Relaxed structures from a DFT study of W on C's site in C (Fd-3m)

They can include metastable forms and reference structures, such as a clean host or a free molecule. Learned potentials proposed many of the starting structures, and made any amorphous part.

A periodic cell (C255W, charge +1, net moment 1 μB), relaxed in r2SCAN:
256
Lattice="-7.1201 7.1201 7.1201 7.1201 -7.1201 7.1201 7.1201 7.1201 -7.1201" pbc="T T T"
C 6.227 6.225 -6.219
C 7.115 5.341 -5.337
C 5.338 7.118 -5.332
C 6.227 4.448 -4.448
C 4.449 6.228 -4.445
C 3.561 3.559 -3.558
C 7.116 3.559 -3.56
C 5.339 5.338 -3.559
C 3.561 7.123 -3.558
C 2.675 2.672 -2.666
C 9.774 2.665 -2.666
C 4.45 4.448 -2.671
C 8.005 4.45 -2.673
C 2.676 6.237 -2.67
C 6.229 6.228 -2.673
C 4.45 8.011 -2.673
C 3.562 1.781 -1.778
C 7.116 1.779 -1.778
C 1.795 3.566 -1.768
C 5.34 3.554 -1.785
C 8.894 3.56 -1.777
C 3.563 5.341 -1.782
C 7.119 5.335 -1.786
C 5.34 7.118 -1.787
C 3.557 8.901 -1.787
C 10.625 1.764 -1.712
C 2.674 0.894 -0.885
C 6.227 0.891 -0.89
C 4.451 2.669 -0.89
C 8.003 2.666 -0.885
C 6.229 4.437 -0.903
C 2.678 4.454 -0.884
C 0.893 6.239 -0.884
C 4.451 6.225 -0.9
C 2.664 8.012 -0.9
C 9.747 0.885 -0.841
C 0.931 2.675 -0.841
C 0.001 -0.003 0.014
C 3.56 0.005 -0.002
C 7.114 0.001 0.004
C 10.669 -0.01 0.026
C 1.801 1.783 0.025
C 5.339 1.78 0.001
C 8.877 1.777 0.025
C 0.009 3.57 0.026
C 3.564 3.559 0.004
C 7.118 3.555 -0.002
C 1.782 5.343 0.004
C 5.342 5.318 -0.024
C -0.002 7.125 0.004
C 3.556 7.117 -0.013
C 1.757 8.903 -0.024
C 6.234 6.188 0.842
C 2.627 9.795 0.842
C 2.664 -0.881 0.886
C 6.225 -0.884 0.887
C 9.782 -0.896 0.904
C 0.893 0.892 0.901
C 4.45 0.892 0.891
C 7.996 0.89 0.904
C 11.565 0.886 0.905
C -0.887 2.674 0.905
C 2.681 2.67 0.904
C 6.228 2.668 0.891
C 9.784 2.668 0.901
C 4.452 4.445 0.887
C 8.013 4.441 0.886
C 0.895 4.456 0.904
C -0.891 6.243 0.904
C 2.671 6.232 0.89
C 0.883 8.014 0.887
C 4.447 8.008 0.859
C 0.88 11.575 0.886
C 5.354 7.066 1.713
C 3.505 8.916 1.713
C 3.552 -1.763 1.77
C 7.119 -1.776 1.778
C 10.678 -1.785 1.788
C 1.778 0.004 1.784
C 5.338 0.003 1.78
C 8.894 0 1.788
C 0.001 1.781 1.788
C 3.565 1.781 1.787
C 7.113 1.779 1.787
C 10.677 1.779 1.788
C -1.78 3.562 1.788
C 1.784 3.56 1.788
C 5.34 3.557 1.78
C 8.9 3.556 1.784
C -0.001 5.345 1.788
C 3.559 5.336 1.778
C 7.125 5.323 1.77
C -1.78 7.126 1.787
C 1.774 7.12 1.778
C -0.004 8.901 1.78
C -1.782 10.674 1.787
C 1.762 10.687 1.77
C 6.224 -2.655 2.667
C 9.792 -2.67 2.674
C 2.637 -2.638 2.664
C 0.882 -0.883 2.671
C 4.446 -0.883 2.667
C 8.009 -0.887 2.674
C -0.892 0.891 2.674
C 2.671 0.892 2.672
C 6.226 0.891 2.673
C 9.787 0.89 2.675
C -2.67 2.669 2.674
C 0.891 2.67 2.675
C 4.452 2.669 2.673
C 8.007 2.668 2.672
C 2.669 4.447 2.674
C 6.231 4.443 2.667
C -0.891 4.452 2.675
C -2.67 6.232 2.672
C 0.885 6.23 2.674
C 4.454 6.215 2.667
C -0.893 8.013 2.673
C 2.654 8.015 2.667
C -2.67 9.787 2.673
C 0.882 9.792 2.667
C 3.52 -3.521 3.55
C 7.158 -3.521 3.572
C 1.765 -1.766 3.558
C 5.339 -1.771 3.561
C 8.913 -1.766 3.563
C -0.004 0.003 3.56
C 3.56 0.003 3.56
C 7.118 0.003 3.562
C -1.781 1.78 3.561
C 1.781 1.78 3.561
C 5.339 1.78 3.561
C 8.897 1.78 3.561
C -3.559 3.557 3.56
C -0.004 3.557 3.562
C 3.56 3.558 3.562
C 7.118 3.557 3.56
C -1.781 5.342 3.561
C 1.765 5.326 3.563
C 5.339 5.331 3.561
C -3.559 7.121 3.56
C -0.004 7.121 3.562
C 3.52 7.081 3.572
C -1.781 8.9 3.561
C 1.77 8.9 3.561
C 2.669 -0.887 4.447
C 0.891 0.89 4.447
C 4.452 0.891 4.449
C 8.007 0.892 4.449
C -0.892 2.669 4.447
C 2.671 2.668 4.449
C 6.226 2.669 4.449
C 9.787 2.67 4.447
C 8.009 4.447 4.447
C -2.671 4.452 4.447
C -4.448 6.23 4.447
C -0.893 6.232 4.449
C -2.67 8.013 4.449
C -0.893 9.787 4.449
C 4.454 -2.655 4.454
C 8.041 -2.638 4.458
C 6.231 -0.883 4.454
C 0.882 4.443 4.45
C 4.446 4.443 4.454
C 2.637 6.198 4.458
C 6.224 6.215 4.454
C 0.882 8.008 4.454
C 6.402 -4.277 4.655
C 4.276 7.837 4.655
C 3.559 -1.776 5.343
C 1.784 0 5.334
C 5.34 0.003 5.342
C 8.9 0.004 5.338
C 0.001 1.779 5.333
C 3.565 1.779 5.335
C 7.113 1.781 5.335
C -1.782 3.562 5.333
C 1.778 3.556 5.338
C 5.338 3.557 5.342
C 8.894 3.56 5.334
C -3.562 5.345 5.334
C -0.005 5.339 5.338
C 7.119 5.336 5.343
C -5.337 7.12 5.343
C -1.782 7.126 5.335
C 7.173 -5.324 5.408
C 5.354 -3.506 5.408
C 7.125 -1.763 5.352
C 3.552 5.323 5.352
C 1.762 7.114 5.352
C 5.323 7.066 5.408
C 2.671 -2.672 6.231
C 0.895 -0.896 6.218
C 4.452 -0.884 6.235
C -0.887 0.886 6.216
C 2.681 0.89 6.218
C 6.228 0.892 6.231
C -2.675 2.674 6.216
C 0.894 2.668 6.22
C 4.45 2.668 6.231
C 7.996 2.67 6.218
C 2.664 4.441 6.236
C 6.225 4.445 6.235
C -4.458 4.456 6.218
C -0.893 4.455 6.22
C -2.671 6.243 6.218
C 0.88 6.226 6.236
C 6.231 -6.232 6.262
C 4.447 -4.448 6.262
C 6.234 -2.628 6.279
C 4.444 6.188 6.279
C 5.339 -5.34 7.142
C 3.556 -3.557 7.134
C 1.782 -1.783 7.117
C 5.342 -1.758 7.145
C 0.009 -0.01 7.095
C 3.564 0.001 7.118
C -1.781 1.78 7.1
C 1.801 1.777 7.096
C 5.339 1.78 7.121
C -3.571 3.57 7.095
C 0.001 3.563 7.107
C 3.56 3.555 7.124
C 7.114 3.559 7.118
C -5.345 5.343 7.117
C 1.775 5.337 7.125
C 5.336 5.318 7.145
C -1.784 5.362 7.096
C 4.451 -2.665 8.021
C 2.678 -0.894 8.006
C 0.931 0.885 7.962
C 4.451 0.891 8.011
C -0.889 2.672 7.979
C 2.674 2.666 8.007
C 6.227 2.669 8.011
C 0.887 4.448 8.01
C 4.449 4.437 8.024
C -2.676 4.492 7.962
C 0.053 1.764 8.833
C -1.797 3.614 8.833
C 3.563 -1.781 8.904
C 1.796 -0.006 8.89
C 3.562 1.779 8.9
C 1.783 3.56 8.898
C -0.718 0.717 9.587
C -2.844 2.843 9.587
C 2.676 -2.677 9.791
C 0.921 -0.922 9.784
C 2.675 0.888 9.787
C 0.904 2.665 9.787
C 1.793 -1.794 10.678
C 0.038 -0.039 10.67
W -1.781 1.78 10.681
C 1.788 1.78 10.681
C 0.904 0.895 11.574
C 0.887 -0.888 13.351

A periodic cell (C255W, net moment 2 μB), relaxed in r2SCAN:
256
Lattice="-7.1201 7.1201 7.1201 7.1201 -7.1201 7.1201 7.1201 7.1201 -7.1201" pbc="T T T"
C 6.226 6.227 -6.224
C 7.113 5.344 -5.339
C 5.338 7.119 -5.336
C 6.227 4.45 -4.449
C 4.45 6.23 -4.447
C 3.563 3.56 -3.558
C 7.115 3.56 -3.561
C 5.339 5.34 -3.56
C 3.565 7.125 -3.558
C 2.677 2.673 -2.667
C 4.451 4.45 -2.67
C 8.003 4.453 -2.673
C 2.681 6.242 -2.67
C 6.228 6.23 -2.672
C 4.451 8.012 -2.671
C 3.563 1.781 -1.779
C 7.115 1.779 -1.779
C 1.799 3.57 -1.77
C 5.34 3.554 -1.785
C 8.894 3.56 -1.78
C 3.565 5.344 -1.78
C 7.118 5.336 -1.786
C 1.783 7.126 -1.78
C 5.34 7.12 -1.783
C 3.559 8.901 -1.783
C 10.625 1.757 -1.726
C 2.675 0.893 -0.887
C 6.227 0.891 -0.89
C 4.451 2.669 -0.89
C 8.003 2.667 -0.887
C 6.229 4.438 -0.902
C 2.68 4.455 -0.884
C 0.894 6.241 -0.884
C 4.452 6.227 -0.895
C 2.666 8.013 -0.895
C 9.746 0.886 -0.847
C 0.931 2.673 -0.847
C -0.001 0 0.005
C 3.56 0.006 -0.003
C 7.113 0 0.004
C 10.669 -0.01 0.021
C 1.801 1.784 0.022
C 5.339 1.78 0
C 8.877 1.775 0.022
C 0.009 3.57 0.02
C 3.565 3.559 0.004
C 7.118 3.554 -0.003
C 1.783 5.344 0.005
C 5.343 5.318 -0.021
C -0.002 7.126 0.004
C 3.559 7.12 -0.005
C 1.757 8.904 -0.021
C 6.233 6.188 0.848
C 2.626 9.793 0.848
C 2.663 -0.879 0.885
C 6.226 -0.884 0.888
C 9.783 -0.896 0.901
C 0.892 0.893 0.896
C 4.45 0.892 0.891
C 7.997 0.89 0.903
C 11.566 0.887 0.898
C -0.888 2.673 0.898
C 2.681 2.67 0.903
C 6.228 2.667 0.891
C 9.786 2.667 0.896
C 4.452 4.444 0.888
C 8.014 4.439 0.885
C 0.894 4.455 0.901
C -0.891 6.242 0.903
C 2.671 6.232 0.893
C 0.883 8.013 0.888
C 4.451 8.012 0.875
C 0.878 11.575 0.885
C 5.362 7.066 1.727
C 3.505 8.923 1.727
C 3.549 -1.76 1.77
C 7.119 -1.775 1.781
C 10.68 -1.784 1.786
C 1.775 0.006 1.781
C 5.338 0.004 1.78
C 8.895 0 1.786
C -0.001 1.781 1.784
C 3.565 1.781 1.786
C 7.113 1.778 1.786
C 10.679 1.779 1.784
C -1.78 3.56 1.784
C 1.783 3.559 1.786
C 5.34 3.556 1.78
C 8.903 3.554 1.781
C -0.002 5.344 1.786
C 3.559 5.335 1.781
C 7.129 5.32 1.77
C -1.78 7.125 1.786
C 1.774 7.12 1.781
C -0.005 8.901 1.78
C -1.783 10.674 1.786
C 1.759 10.69 1.77
C 6.227 -2.655 2.672
C 9.795 -2.668 2.674
C 2.626 -2.628 2.667
C 0.877 -0.878 2.671
C 4.446 -0.882 2.667
C 8.012 -0.884 2.674
C -0.893 0.892 2.672
C 2.669 0.892 2.671
C 6.227 0.892 2.673
C 9.789 0.891 2.673
C -2.669 2.668 2.672
C 0.889 2.669 2.673
C 4.451 2.668 2.673
C 8.009 2.667 2.671
C -0.892 4.45 2.673
C 2.666 4.444 2.674
C 6.232 4.442 2.667
C -2.669 6.23 2.671
C 0.883 6.227 2.674
C 4.451 6.214 2.672
C -0.893 8.012 2.673
C 2.653 8.012 2.672
C -2.669 9.788 2.673
C 0.881 9.793 2.667
C 3.505 -3.507 3.538
C 7.173 -3.507 3.583
C 1.757 -1.758 3.556
C 5.339 -1.77 3.56
C 8.921 -1.758 3.565
C -0.007 0.005 3.559
C 3.559 0.004 3.559
C 7.119 0.003 3.562
C -1.781 1.78 3.56
C 1.779 1.78 3.56
C 5.339 1.78 3.56
C 8.899 1.78 3.56
C -3.556 3.554 3.559
C -0.007 3.554 3.562
C 3.559 3.556 3.562
C 7.119 3.556 3.559
C -1.781 5.34 3.56
C 1.757 5.318 3.565
C 5.339 5.33 3.56
C -3.557 7.12 3.559
C -0.005 7.12 3.562
C 3.505 7.066 3.583
C -1.781 8.9 3.56
C 1.769 8.9 3.56
W 5.339 8.9 3.561
C 4.451 -2.655 4.449
C 2.666 -0.884 4.447
C 0.889 0.891 4.448
C 4.451 0.892 4.448
C 8.009 0.892 4.45
C -0.893 2.668 4.449
C 2.669 2.667 4.45
C 6.227 2.668 4.448
C 9.789 2.669 4.448
C -2.67 4.45 4.448
C 8.012 4.444 4.447
C -4.445 6.227 4.447
C -0.894 6.23 4.45
C 6.227 6.214 4.449
C -2.669 8.012 4.448
C -0.893 9.788 4.448
C 2.653 9.788 4.449
C 8.051 -2.628 4.454
C 6.232 -0.882 4.454
C 0.877 4.438 4.45
C 4.446 4.442 4.454
C 2.626 6.187 4.454
C 0.881 8.007 4.454
C 6.415 -4.264 4.637
C 4.263 7.824 4.637
C 3.559 -1.775 5.34
C 1.783 0 5.334
C 5.34 0.003 5.341
C -0.001 1.779 5.337
C 3.565 1.778 5.335
C 7.113 1.781 5.335
C -1.782 3.56 5.337
C 1.775 3.554 5.34
C 5.338 3.556 5.341
C 8.895 3.559 5.334
C -3.561 5.344 5.334
C -0.007 5.336 5.34
C 7.119 5.335 5.34
C -5.336 7.12 5.34
C -1.783 7.126 5.335
C 7.173 -5.317 5.394
C 5.362 -3.507 5.394
C 7.129 -1.76 5.351
C 3.549 5.32 5.351
C 1.759 7.11 5.351
C 5.316 7.066 5.394
C 6.227 -6.228 6.246
C 4.451 -4.452 6.246
C 2.671 -2.673 6.228
C 0.894 -0.896 6.22
C 4.452 -0.884 6.233
C -0.888 0.887 6.223
C 2.681 0.89 6.218
C 6.228 0.892 6.23
C -2.674 2.673 6.223
C 0.892 2.667 6.225
C 4.45 2.667 6.23
C 7.997 2.67 6.218
C 2.663 4.439 6.236
C 6.226 4.444 6.233
C -4.457 4.455 6.22
C -0.894 4.453 6.225
C -2.671 6.242 6.218
C 0.878 6.224 6.236
C 6.233 -2.628 6.273
C 4.445 6.187 6.273
C 5.339 -5.34 7.13
C 3.559 -3.561 7.125
C 1.783 -1.785 7.116
C 5.343 -1.758 7.142
C 0.009 -0.01 7.1
C 3.565 0 7.117
C -1.781 1.78 7.111
C 1.801 1.775 7.099
C 5.339 1.78 7.12
C -3.571 3.57 7.1
C -0.001 3.56 7.115
C 3.56 3.554 7.124
C 7.113 3.559 7.117
C -5.346 5.344 7.116
C 1.774 5.335 7.125
C 5.334 5.318 7.142
C -1.786 5.362 7.099
C 4.452 -2.668 8.016
C 2.68 -0.896 8.005
C 0.931 0.886 7.968
C 4.451 0.891 8.011
C -0.893 2.668 7.995
C 2.675 2.666 8.008
C 6.227 2.669 8.011
C 0.886 4.447 8.013
C 4.449 4.438 8.023
C -2.675 4.492 7.968
C 0.052 1.757 8.847
C -1.804 3.613 8.847
C 3.565 -1.784 8.901
C 1.799 -0.01 8.89
C 3.563 1.779 8.9
C 1.784 3.559 8.901
C -0.705 0.704 9.604
C -2.857 2.856 9.604
C 2.681 -2.682 9.791
C 0.931 -0.933 9.787
C 2.677 0.887 9.787
C 0.905 2.668 9.792
C 1.801 -1.802 10.676
C 0.053 -0.054 10.658
C 1.789 1.78 10.68
C 0.905 0.892 11.569
C 0.886 -0.888 13.348

A periodic cell (C255W, charge -1, net moment 1 μB), relaxed in r2SCAN:
256
Lattice="-7.1201 7.1201 7.1201 7.1201 -7.1201 7.1201 7.1201 7.1201 -7.1201" pbc="T T T"
C 7.116 7.12 -7.117
C 6.225 6.226 -6.225
C 7.113 5.344 -5.339
C 5.338 7.12 -5.337
C 6.227 4.449 -4.448
C 4.45 6.231 -4.448
C 6.226 8.013 -4.449
C 3.561 3.56 -3.558
C 7.117 3.56 -3.561
C 5.339 5.34 -3.56
C 3.566 7.127 -3.558
C 7.112 7.127 -3.561
C 2.673 2.673 -2.667
C 4.451 4.449 -2.671
C 8.004 4.454 -2.673
C 2.683 6.244 -2.67
C 6.228 6.231 -2.671
C 4.452 8.013 -2.671
C 2.671 9.789 -2.671
C 3.56 1.781 -1.781
C 1.797 3.571 -1.771
C 5.341 3.553 -1.787
C 8.897 3.56 -1.782
C 3.565 5.344 -1.78
C 7.118 5.336 -1.786
C 1.784 7.127 -1.779
C 5.34 7.12 -1.782
C 3.56 8.901 -1.781
C 10.634 1.757 -1.734
C 2.672 0.893 -0.889
C 6.227 0.891 -0.891
C 9.751 0.889 -0.851
C 13.343 0.891 -0.882
C 0.927 2.671 -0.851
C 4.45 2.669 -0.891
C 8.005 2.667 -0.889
C 6.228 4.436 -0.904
C 2.679 4.455 -0.885
C 0.895 6.242 -0.883
C 4.453 6.226 -0.895
C 8.014 6.225 -0.899
C 2.668 8.013 -0.893
C 6.231 8.007 -0.894
C 3.558 0.007 -0.005
C 7.114 0.001 0.003
C 10.67 -0.011 0.019
C 1.798 1.785 0.02
C 5.339 1.78 -0.001
C 8.88 1.775 0.02
C 0.008 3.571 0.019
C 3.564 3.558 0.003
C 7.12 3.553 -0.005
C 1.784 5.345 0.005
C 5.345 5.315 -0.023
C -0.001 7.127 0.006
C 3.562 7.12 -0.002
C 7.128 7.109 -0.018
C 1.76 8.905 -0.019
C 6.231 6.182 0.847
C 2.663 -0.878 0.884
C 6.226 -0.882 0.887
C 9.784 -0.895 0.9
C 0.89 0.893 0.894
C 4.449 0.893 0.89
C 7.998 0.891 0.901
C 11.567 0.887 0.895
C -0.889 2.673 0.895
C 2.68 2.669 0.901
C 6.229 2.667 0.89
C 9.788 2.667 0.894
C 4.452 4.442 0.887
C 8.015 4.438 0.884
C 0.894 4.455 0.9
C -0.892 6.244 0.905
C 2.673 6.232 0.894
C 0.885 8.013 0.89
C 4.455 8.011 0.883
C -0.893 9.789 0.892
C 2.631 9.791 0.852
C 0.879 11.575 0.886
C 5.367 7.059 1.727
C 3.514 8.923 1.735
C 3.548 -1.757 1.769
C 7.118 -1.773 1.782
C 10.679 -1.784 1.787
C 1.773 0.007 1.78
C 5.338 0.005 1.779
C 8.896 0.001 1.786
C -0.002 1.781 1.782
C 3.564 1.781 1.785
C 7.114 1.778 1.785
C 10.68 1.779 1.782
C -1.78 3.56 1.783
C 1.782 3.558 1.786
C 5.34 3.555 1.779
C 8.904 3.553 1.78
C -0.002 5.344 1.787
C 3.56 5.333 1.782
C 7.13 5.316 1.769
C -1.779 7.127 1.788
C 1.777 7.12 1.783
C -0.003 8.901 1.781
C -1.783 10.673 1.788
C 1.761 10.691 1.772
C 6.41 7.823 2.489
C 6.227 -2.652 2.672
C 9.794 -2.667 2.674
C 2.626 -2.622 2.669
C 0.875 -0.876 2.671
C 4.446 -0.881 2.667
C 8.013 -0.882 2.673
C 2.668 0.893 2.671
C 6.227 0.892 2.672
C 9.791 0.891 2.672
C -2.668 2.667 2.672
C 0.887 2.669 2.672
C 4.451 2.667 2.672
C 8.01 2.667 2.671
C -0.892 4.449 2.672
C 2.665 4.442 2.673
C 6.232 4.44 2.667
C -2.669 6.231 2.672
C 0.884 6.226 2.674
C 4.451 6.211 2.672
C 8.052 6.182 2.668
C -0.892 8.013 2.674
C 2.662 8.011 2.676
C -2.67 9.787 2.674
C 0.885 9.793 2.668
C 3.506 -3.499 3.533
C 7.172 7.059 3.533
C 7.172 -3.499 3.588
C 1.755 -1.755 3.555
C 5.339 -1.768 3.56
C 8.922 -1.755 3.566
C 3.558 0.005 3.559
C 7.12 0.005 3.562
C -1.781 1.78 3.56
C 1.778 1.78 3.56
C 5.339 1.78 3.56
C 8.9 1.78 3.56
C -3.554 3.553 3.559
C -0.008 3.553 3.562
C 3.558 3.555 3.562
C 7.12 3.555 3.559
C -1.781 5.34 3.56
C 1.755 5.315 3.566
C 5.339 5.328 3.56
C 8.922 5.315 3.555
C -3.559 7.12 3.559
C -0.003 7.12 3.562
C 3.506 7.059 3.588
C -1.781 8.9 3.56
C 1.776 8.9 3.56
C 4.451 -2.652 4.448
C 2.665 -0.882 4.448
C 0.887 0.891 4.449
C 4.451 0.892 4.449
C -0.894 2.667 4.449
C 6.227 2.667 4.449
C -2.67 4.449 4.449
C 0.875 4.436 4.45
C 8.013 4.442 4.448
C -4.446 6.226 4.447
C -0.893 6.231 4.449
C 6.227 6.211 4.448
C -2.67 8.013 4.447
C -0.892 9.787 4.447
C 2.662 9.789 4.445
C 8.052 -2.622 4.452
C 6.232 -0.881 4.454
C 8.01 0.893 4.45
C 2.668 2.667 4.45
C 4.446 4.44 4.454
C 2.626 6.182 4.452
C 0.885 8.007 4.453
C 6.41 -4.263 4.632
C 4.267 7.823 4.632
C 3.56 -1.773 5.339
C 1.782 0.001 5.335
C 5.34 0.005 5.342
C -0.002 1.779 5.339
C 3.564 1.778 5.336
C 7.114 1.781 5.336
C -1.782 3.56 5.338
C 1.773 3.553 5.341
C 5.338 3.555 5.342
C 8.896 3.558 5.335
C -3.561 5.344 5.334
C -0.007 5.336 5.34
C 7.118 5.333 5.339
C -1.783 7.127 5.333
C 1.761 7.109 5.349
C -0.003 8.899 5.339
C 7.164 -5.317 5.386
C 5.367 -3.499 5.394
C 7.13 -1.757 5.351
C 3.548 5.316 5.351
C 5.311 7.059 5.394
C 4.455 -4.451 6.238
C 2.673 -2.672 6.227
C 4.452 -0.882 6.234
C 2.68 0.891 6.22
C 6.229 0.893 6.231
C -2.673 2.673 6.226
C 0.89 2.667 6.227
C 4.449 2.667 6.231
C 7.998 2.669 6.22
C 2.663 4.438 6.237
C 6.226 4.442 6.234
C -4.456 4.455 6.221
C -0.895 4.454 6.225
C -2.671 6.244 6.216
C 0.879 6.225 6.235
C 8.005 6.232 6.227
C 6.231 -2.622 6.274
C 4.447 6.182 6.274
C 5.339 -5.34 7.123
C 3.562 -3.56 7.123
C 1.784 -1.785 7.116
C 5.345 -1.755 7.144
C 3.564 0.001 7.118
C -1.781 1.78 7.118
C 1.798 1.775 7.101
C 5.339 1.78 7.122
C -3.57 3.571 7.102
C -0.004 3.56 7.118
C 3.558 3.553 7.126
C 7.114 3.558 7.118
C -5.346 5.345 7.116
C 1.774 5.335 7.125
C 5.333 5.315 7.144
C -1.787 5.365 7.097
C 4.453 -2.666 8.016
C 2.679 -0.895 8.006
C 0.927 0.889 7.972
C 4.45 0.891 8.012
C -0.897 2.669 8.003
C 2.672 2.667 8.01
C 0.885 4.448 8.014
C 4.449 4.436 8.025
C -2.673 4.498 7.967
C -1.809 3.621 8.847
C 3.565 -1.784 8.901
C 1.797 -0.011 8.892
C 0.044 1.757 8.855
C 3.56 1.779 8.902
C 1.781 3.56 8.903
C -2.853 2.857 9.609
C 2.683 -2.684 9.791
C 2.673 0.887 9.788
C 0.896 2.669 9.797
W -1.781 1.78 10.681
C 1.781 1.78 10.681
C 0.896 0.891 11.565
C 1.781 0 12.458
